Relaxed structures: amorphous Hf85Mg15 oxide

A learned potential made each cell by melting and quenching, and DFT then relaxed it at 0 K.

A cell of the glass, with its volume free (Hf30Mg6O66), relaxed in r2SCAN+rVV10:
102
Lattice="10.6911 0 0 0 10.6911 0 0 0 10.6911" pbc="T T T"
O 0.906 4.32 0.003
Hf 6.808 2.994 0.102
O 5.546 1.456 0.344
Hf 9.411 0.485 0.599
O 3.202 10.006 0.622
Mg 2.938 4.03 0.722
O 9.954 7.28 0.709
O 0.477 9.966 0.677
O 7.178 6.708 0.761
O 2.668 2.141 1.156
O 8.543 4.452 1.384
O 8.229 1.913 1.539
Hf 10.24 3.453 1.473
O 4.394 7.448 1.478
O 6.248 9.691 1.51
Hf 1.928 0.474 1.763
O 1.533 7.306 1.751
O 0.173 1.579 2.228
O 6.165 3.447 2.216
Hf 10.487 8.47 2.238
Hf 4.443 9.219 2.2
O 3.282 4.892 2.39
O 0.55 4.83 2.467
Hf 7.782 5.877 2.542
O 9.185 10.192 2.495
O 8.534 7.746 2.964
O 3.465 0.138 3.061
O 0.971 10.044 3.331
Hf 7.37 2.195 3.363
O 5.951 5.908 3.439
Hf 1.86 5.998 3.423
Hf 4.779 4.247 3.49
O 6.139 0.603 3.566
Hf 7.516 9.579 3.593
O 9.282 2.806 3.796
O 3.147 7.975 3.897
O 5.659 8.756 3.895
O 0.365 7.568 4.036
Hf 10.282 0.843 4.109
O 8.878 5.312 4.146
O 3.438 2.882 4.409
Hf 4.391 1.165 4.519
O 8.353 0.559 4.7
O 6.048 2.973 4.726
O 3.63 5.558 4.823
Hf 4.961 7.143 4.838
Mg 9.188 7.095 4.9
Hf 1.758 8.977 4.97
O 1.1 4.802 5.054
O 8.316 8.82 5.295
Hf 9.916 3.998 5.363
O 0.293 2.047 5.507
O 2.982 10.65 5.579
O 0.104 10.092 5.746
O 6.536 6.676 5.945
Hf 2.688 4.038 6.113
O 5.131 1.126 6.395
O 1.567 7.623 6.437
O 8.117 3.915 6.525
O 9.806 6.06 6.555
O 4.419 8.157 6.64
Hf 6.398 2.747 6.83
O 4.656 3.992 6.785
Hf 8.568 10.242 6.788
Hf 1.238 0.644 7.129
O 7.775 1.345 7.205
O 2.162 2.448 7.238
O 6.575 9.601 7.3
Hf 4.413 10.154 7.254
Hf 6.322 7.612 7.641
Hf 0.019 7.445 7.699
O 10.432 3.516 7.843
O 2.53 5.178 7.754
Mg 2.975 7.166 7.813
O 2.444 9.784 7.813
O 10.114 0.446 7.963
O 9.094 8.558 8.053
Hf 8.877 4.89 8.17
Mg 9.043 1.984 8.639
O 4.783 6.554 8.582
O 5.908 3.043 8.75
O 7.533 6.328 8.662
Hf 4.374 4.485 8.752
O 4.73 10.638 9.108
Hf 1.211 2.91 9.176
O 10.135 6.209 9.21
O 1.492 7.767 9.209
O 1.741 0.971 9.279
O 8.292 3.651 9.531
O 3.202 3.175 9.627
O 6.284 8.336 9.709
Mg 1.873 9.698 9.78
O 7.851 1.083 9.939
Hf 8.423 7.599 10.109
Mg 3.731 1.315 10.239
Hf 6.413 10.403 10.31
O 10.338 2.126 10.402
O 3.13 5.825 10.399
O 5.498 4.668 10.598
O 8.441 9.507 10.633
Hf 1.171 6.381 10.686
Hf 5.26 6.68 10.652

A cell of the glass, with its volume free (Hf30Mg6O66), relaxed in r2SCAN+rVV10:
102
Lattice="10.6701 0 0 0 10.6701 0 0 0 10.6701" pbc="T T T"
Hf 3.96 8.506 0.042
Hf 6.638 0.578 0.118
Hf 9.421 5.959 0.305
Hf 9.759 10.557 0.381
O 8.338 1.425 0.735
O 1.71 3.851 0.681
O 4.4 4.382 0.732
Hf 5.879 5.93 0.731
O 2.568 1.118 0.762
O 5.413 2.041 0.958
O 0.091 1.616 1.115
O 5.701 7.943 1.063
O 2.565 6.46 1.239
Mg 4.271 0.46 1.545
O 7.814 6.505 1.692
O 8.907 9.248 1.732
O 9.605 4.475 1.768
O 6.259 10.368 1.945
O 10.641 6.702 1.982
Hf 1.571 8.066 1.992
O 3.393 9.259 1.969
Mg 1.23 4.99 2.13
O 0.545 9.972 2.098
Hf 9.25 2.495 2.333
Hf 7.172 8.482 2.383
Hf 1.629 1.082 2.525
Hf 5.082 3.36 2.487
O 5.47 5.413 2.644
O 7.05 2.784 2.947
O 3.722 1.886 3.056
O 9.123 0.813 3.32
O 0.548 2.547 3.322
Hf 9.015 5.767 3.385
Mg 7.017 0.711 3.542
Mg 4.24 8.824 3.635
Hf 9.731 9.572 3.717
O 1.938 4.709 3.893
O 5.965 7.849 3.885
O 3.453 7.036 3.958
O 8.943 7.672 3.984
O 1.083 8.236 4.091
O 2.29 0.054 4.174
O 9.126 3.701 4.202
O 7.684 9.671 4.169
O 5.12 10.407 4.49
O 5.246 3.8 4.582
Hf 5.156 6.03 4.624
O 7.317 5.581 4.692
O 10.5 5.786 4.803
Hf 7.234 3.53 5.018
Hf 3.836 1.251 5.1
Hf 0.466 3.619 5.056
Hf 1.915 6.328 5.087
O 7.003 1.527 5.32
O 10.43 10.24 5.537
O 2.288 2.52 5.647
Hf 6.383 9.083 5.663
Hf 1.668 9.518 5.739
Mg 9.19 6.978 5.99
O 5.018 7.693 6.112
O 3.747 5.416 6.177
O 10.354 2.498 6.548
O 3.293 10.48 6.46
O 1.345 4.816 6.567
O 2.177 7.765 6.569
O 7.899 8.28 6.742
O 4.633 1.978 6.87
O 7.207 3.418 7.133
O 9.115 5.347 7.095
Hf 6.835 1.402 7.288
Hf 2.949 3.497 7.342
O 5.854 10.248 7.292
Hf 10.325 0.748 7.363
O 8.462 0.241 7.638
Hf 4.227 6.742 7.738
O 10.349 7.494 7.651
O 1.131 10.009 7.684
O 6.102 6.082 7.811
Hf 0.145 5.376 8.214
Hf 4.13 0.192 8.272
Hf 7.608 5.01 8.387
O 2.301 6.363 8.596
Hf 8.61 8.586 8.609
O 3.592 8.762 8.628
O 2.811 1.71 8.703
Hf 1.314 8.25 8.745
O 4.1 4.337 8.769
O 1.498 3.863 8.863
O 5.944 1.591 9.111
O 10.555 1.138 9.351
O 9.441 4.536 9.524
O 8.154 6.905 9.577
O 10.255 9.145 9.658
Mg 5.26 3.246 9.984
O 0.383 6.481 9.972
O 4.484 6.64 9.968
O 7.848 9.851 10.015
Hf 1.403 2.204 10.174
O 6.803 4.55 10.252
Hf 2.797 5.202 10.267
O 4.73 10.323 10.309
O 1.917 8.665 10.669
